Relaxed structures: amorphous Al75Zr20Ti5 oxide

A learned potential made each cell by melting and quenching, and DFT then relaxed it at 0 K.

A cell of the glass, with its volume free (Al28O62Ti2Zr8), relaxed in r2SCAN+rVV10:
100
Lattice="10.4325 0 0 0 10.4325 0 0 0 10.4325" pbc="T T T"
Al 4.455 3.082 0.129
O 0.266 4.676 0.089
O 7.747 1.087 0.172
Al 3.156 0.143 0.315
O 2.604 5.837 0.542
Al 9.857 6.139 0.626
O 6.198 9.657 0.613
Al 1.897 4.246 0.733
Al 4.495 5.907 0.719
Al 7.985 9.64 0.812
O 4.589 1.301 0.925
O 6.337 6.227 0.902
Al 9.258 1.556 1.031
O 0.158 7.613 1.178
Zr 2.219 7.787 1.482
O 4.404 4.112 1.576
O 9.485 10.342 1.656
O 3.497 9.64 1.796
Al 5.14 10.252 1.867
O 8.886 5.623 1.953
O 4.075 7.008 2.144
O 8.036 8.324 2.112
Al 7.329 6.53 2.314
O 9.412 2.685 2.365
O 1.995 3.444 2.401
Al 9.906 8.76 2.658
Al 8.541 4.165 2.853
O 1.295 8.908 2.979
Al 3.745 3.633 3.115
O 6.951 4.8 3.199
O 1.767 6.154 3.223
O 6.181 10.274 3.237
Al 3.452 6.445 3.677
O 4.283 2.148 3.812
O 6.565 7.228 3.795
Al 7.289 8.917 3.845
Zr 0.735 2.546 3.859
O 9.708 7.275 3.854
O 4.343 5.016 4.144
O 8.947 9.612 4.178
O 1.333 0.702 4.298
O 9.664 4.323 4.277
Ti 0.277 5.976 4.28
Al 2.24 9.47 4.415
Al 6.086 5.628 4.596
O 3.356 7.854 4.685
Zr 5.533 1.094 4.82
O 7.037 2.371 5.106
O 1.78 3.745 5.092
O 3.734 10.096 5.342
O 9.867 1.997 5.401
O 6.359 9.238 5.438
O 7.407 5.139 5.699
Al 4.784 8.298 5.668
O 1.058 8.92 5.686
Zr 10.08 10.399 5.669
Zr 8.474 3.358 5.999
O 0.789 6.227 6.039
O 5.299 6.574 6.044
O 5.047 1.23 6.784
O 8.43 10.259 6.784
Zr 1.866 4.576 6.861
Al 1.489 7.698 6.93
Al 3.668 0.044 7.132
Al 7.859 6.051 7.102
Al 6.904 9.281 7.154
O 3.858 4.066 7.305
O 7.977 7.783 7.416
O 4.951 8.786 7.41
O 9.224 4.97 7.503
O 2.716 6.466 7.495
O 2.532 9.154 7.717
O 2.784 1.528 7.77
Al 4.318 2.445 7.806
O 0.266 0.388 7.932
O 8.454 2.612 7.871
Zr 4.673 5.872 7.965
O 0.832 3.423 8.083
O 6.672 5.631 8.257
O 0.336 8.043 8.284
O 6.79 10.404 8.502
Zr 8.716 0.758 8.636
Al 9.109 7.86 8.806
Al 3.838 8.573 8.934
Al 1.18 9.555 8.937
Al 1.429 1.952 8.978
Ti 9.452 3.893 9.103
O 5.327 2.268 9.218
O 4.238 10.257 9.342
O 4.53 7.125 9.58
O 8.896 9.3 9.727
Al 5.855 0.622 9.843
O 5.04 4.705 9.791
O 8.705 6.455 9.765
O 10.063 2.102 9.923
Al 6.924 5.318 9.96
O 1.612 0.528 10.064
O 2.652 3.019 10.095
O 2.368 8.661 10.093
O 8.026 3.962 10.171

A cell of the glass, with its volume free (Al28O60Ti2Zr7), relaxed in r2SCAN+rVV10:
97
Lattice="10.3395 0 0 0 10.3395 0 0 0 10.3395" pbc="T T T"
O 5.661 0.203 0.145
O 0.34 8.177 0.143
O 1.38 0.873 0.15
O 4.973 3.477 0.303
O 2.199 3.757 0.359
O 8.206 8.63 0.353
O 7.306 5.571 0.592
O 2.413 6.6 0.684
O 8.2 0.641 0.778
Al 4.907 1.729 0.906
Zr 3.687 4.816 1.125
O 10.228 5.383 1.138
O 5.891 8.08 1.142
Al 6.851 9.654 1.094
O 9.041 3.082 1.315
Al 9.604 8.839 1.421
O 2.217 9.246 1.524
Al 1.605 0.765 1.975
O 3.568 1.155 1.973
Al 8.015 1.875 2.017
O 6.227 1.894 2.137
Al 2.734 7.695 2.222
O 10.336 10.237 2.258
Ti 10.282 4.044 2.43
O 4.058 6.398 2.458
O 1.144 2.467 2.654
Al 5.283 7.603 2.693
O 6.763 9.847 2.939
O 3.844 3.773 2.955
O 9.12 8.251 3.059
O 4.065 8.717 3.252
Al 3.689 0.071 3.384
O 1.462 7.466 3.474
Al 2.303 3.257 3.715
O 9.095 4.22 3.691
O 1.363 4.745 3.676
O 6.604 7.061 3.674
O 1.991 0.302 3.785
O 8.179 1.755 3.769
Al 6.394 1.294 3.883
Zr 0.529 9.228 4.027
Zr 7.658 8.789 4.377
O 4.781 0.796 4.543
Al 4.68 3.826 4.513
O 6.21 3.046 4.554
Al 1.122 6.159 4.643
Al 7.982 3.378 4.806
Al 6.424 6.173 5.157
O 3.165 3.205 5.304
O 4.852 5.423 5.32
O 9.265 9.664 5.3
O 6.884 0.222 5.616
O 7.637 5.042 5.593
O 10.107 6.83 5.591
O 1.557 9.135 5.855
O 2.21 6.318 6.009
O 6.707 7.669 6.09
Al 5.09 0.708 6.34
O 8.305 2.436 6.346
Ti 8.613 0.717 6.452
O 0.206 1.219 6.62
O 3.254 0.888 6.74
O 10.221 4.289 6.665
Al 3.698 5.756 6.673
Al 1.657 0.219 6.915
Al 3.389 2.697 7.052
Zr 8.935 5.68 7.079
O 5.248 2.3 7.203
Zr 0.958 7.736 7.181
Al 0.167 2.797 7.502
Al 5.721 8.118 7.468
O 4.292 7.128 7.622
O 5.255 9.803 7.648
O 3.908 4.351 7.7
O 9.318 7.764 7.789
O 1.862 2.647 8.05
O 8.355 0.058 8.316
O 7.344 4.91 8.294
O 1.28 9.538 8.323
Zr 5.74 3.71 8.702
O 1.849 6.711 8.682
O 6.755 7.813 8.846
Al 8.354 8.661 8.922
O 9.646 2.587 9.016
O 9.865 5.6 9.034
Al 4.484 10.255 9.215
Al 3.447 7.108 9.35
Al 8.432 1.415 9.531
O 3.805 1.517 9.554
O 7.161 2.615 9.565
O 3.443 8.879 9.588
Al 2.184 2.273 9.766
O 4.766 6.037 9.953
Zr 8.637 4.418 10.114
Al 1.712 9.428 10.117
Al 0.75 6.386 10.196
Al 6.336 6.842 10.314

A cell of the glass, with its volume free (Al28O62Ti2Zr8), relaxed in r2SCAN+rVV10:
100
Lattice="10.3792 0 0 0 10.3792 0 0 0 10.3792" pbc="T T T"
Al 5.049 5.433 0.04
O 8.501 1.002 0.498
Al 0.857 8.19 0.544
Al 2.864 10.076 0.597
Al 10.033 3.576 0.847
Al 8.431 6.329 0.829
O 1.417 3.712 0.852
O 6.964 5.087 0.899
Al 6.508 3.164 1
O 4.922 3.946 1.033
Al 3.992 2.466 1.39
O 1.767 6.797 1.438
O 9.757 7.616 1.397
Al 5.944 10.279 1.434
O 2.612 1.244 1.524
O 5.509 1.58 1.473
O 9.49 5.058 1.608
O 4.431 9.351 1.569
O 4.754 6.357 1.788
O 1.843 9.179 1.95
O 10.182 2.268 2.071
O 7.461 7.198 2.13
Ti 8.594 1.151 2.225
Al 6.323 5.893 2.34
Al 1.622 2.501 2.4
O 7.573 2.898 2.411
Zr 3.431 7.676 2.379
Zr 0.45 6.025 2.73
O 7.218 10.158 2.655
O 9.699 10.048 2.805
O 3.267 3.232 2.917
Al 0.997 10.096 3.204
Zr 8.346 8.561 3.412
O 1.017 3.969 3.493
O 2.494 6.184 3.747
O 6.556 5.136 3.911
O 1.219 1.333 3.974
Al 7.498 3.525 4.105
Al 2.672 4.42 4.096
O 9.718 6.964 4.135
O 3.842 8.137 4.317
O 8.642 1.875 4.418
O 6.649 7.975 4.503
Ti 10.237 2.84 4.619
O 9.044 4.338 4.727
O 1.297 9.155 4.668
O 6.305 2.777 5.213
Al 6.653 6.359 5.186
O 3.659 1.272 5.31
O 8.606 9.671 5.42
O 1.162 5.389 5.579
Zr 2.069 7.45 5.559
O 3.417 4.007 5.704
Al 4.64 2.598 5.794
Al 9.675 5.784 5.806
O 5.989 0.115 5.873
Zr 2.074 0.382 5.911
Zr 5.099 8.749 5.871
Zr 7.617 1.116 6.108
O 0.332 2.697 6.285
O 7.945 6.221 6.333
O 5.418 6.696 6.391
O 0.037 7.411 6.608
O 3.133 9.016 6.554
Al 9.56 8.957 6.679
Al 2.203 4.773 6.868
O 0.455 10.018 7.146
O 7.978 2.87 7.44
O 2.675 6.441 7.36
O 9.874 5.142 7.531
O 5.017 2.352 7.558
O 2.401 1.093 7.852
Al 10.146 3.435 8.024
O 5.901 8.7 7.999
O 7.855 0.539 8.121
Zr 6.68 6.6 8.123
O 8.633 8.381 8.112
Al 6.427 3.261 8.236
O 1.614 3.901 8.273
Al 9.773 6.753 8.353
Al 0.929 0.422 8.633
Al 3.902 1.478 8.675
O 10.187 1.707 8.697
O 5.858 4.848 8.654
Al 7.362 9.438 8.798
Al 2.543 6.852 9.095
Al 8.468 1.893 9.264
O 8.381 6.394 9.447
O 0.799 7.16 9.374
O 4.142 0.038 9.626
O 9.267 3.578 9.699
Al 4.926 8.741 9.713
O 6.826 2.544 9.76
Al 2.424 3.929 9.826
O 3.319 5.427 9.796
O 5.543 7.033 9.767
O 3.513 2.598 9.931
O 3.218 8.166 10.046
O 1.204 9.841 10.068
O 6.533 9.467 10.338

A cell of the glass, with its volume free (Al28O60TiZr8), relaxed in r2SCAN+rVV10:
97
Lattice="10.237 0 0 0 10.237 0 0 0 10.237" pbc="T T T"
O 3.586 8.54 0.078
Al 0.835 9.553 0.349
O 9.388 9.948 0.308
Al 6.96 6.556 0.585
O 8.629 7.277 0.6
Al 8.397 1.162 0.783
O 1.851 3.085 0.923
O 8.01 4.697 0.876
O 2.103 0.367 1.029
O 0.776 5.361 1.232
O 3.12 6.155 1.255
O 1.018 8.076 1.285
O 9.747 2.207 1.506
Al 4.799 4.614 1.479
Al 2.801 7.863 1.485
O 4.769 0.319 1.56
Al 10 6.778 1.599
O 5.948 5.905 1.858
O 5.858 3.211 2.095
O 7.418 0.918 2.231
Al 0.944 2.482 2.451
Al 3.137 0.345 2.584
Al 5.726 1.433 2.65
Al 2.069 5.205 2.562
O 3.652 4.449 2.815
O 3.058 8.834 2.917
O 9.11 9.226 3.082
Zr 7.162 4.591 3.198
O 1.45 1.016 3.316
O 9.391 6.452 3.251
O 3.985 1.723 3.393
O 1.153 3.88 3.432
Al 7.816 0.001 3.83
O 1.756 6.355 3.864
Al 0.179 10.188 3.878
Al 4.122 3.351 4.022
O 8.718 3.86 4.142
O 6.191 0.586 4.314
O 6.785 6.061 4.404
Al 9.306 7.851 4.412
O 9.167 1.011 4.59
O 5.77 3.577 4.614
O 0.684 8.752 4.685
Zr 0.042 4.968 4.78
Zr 2.656 7.918 4.831
O 4.826 8.35 4.927
O 7.91 8.741 5.203
Al 5.552 6.808 5.293
O 3.196 0.011 5.461
O 3.103 3.399 5.464
O 3.942 6.112 5.54
O 9.524 6.642 5.856
Al 3.024 1.672 5.986
Al 8.987 2.066 5.961
Zr 5.183 10.028 5.965
Al 5.893 3.107 6.281
O 10.029 3.42 6.254
O 7.42 2.403 6.629
Al 3.262 4.898 6.641
O 1.414 5.141 6.644
O 4.707 1.805 6.674
O 1.923 7.808 6.661
O 1.547 1.669 6.892
O 6.265 7.157 6.947
Al 7.583 8.459 6.921
O 5.12 4.409 7.248
O 6.802 10.036 7.295
O 9.218 0.931 7.422
Al 1.147 3.444 7.416
Zr 10.007 6.302 7.805
Al 0.594 0.65 7.974
Al 5.438 6.017 8.03
O 4.369 9.332 7.96
O 2.853 3.685 8.109
Al 7.532 1.348 8.194
O 8.483 5.089 8.203
O 8.716 8.1 8.234
O 3.692 6.226 8.312
Zr 2.785 8.144 8.338
Al 4.531 3.053 8.748
O 6.295 2.741 8.849
O 1.24 9.498 8.835
O 0.516 4.242 8.977
O 1.276 6.77 9.114
O 0.923 1.746 9.307
O 3.96 1.471 9.402
Ti 7.574 4.14 9.456
O 6.302 5.628 9.453
O 8.607 2.453 9.605
O 7.209 0.339 9.743
Zr 2.288 5.121 9.821
Al 8.161 8.786 9.87
Zr 5.138 9.846 9.896
Al 2.451 1.703 10.195
Al 0.018 3.015 10.201
O 4.175 4.132 10.157
O 6.449 8.215 10.187
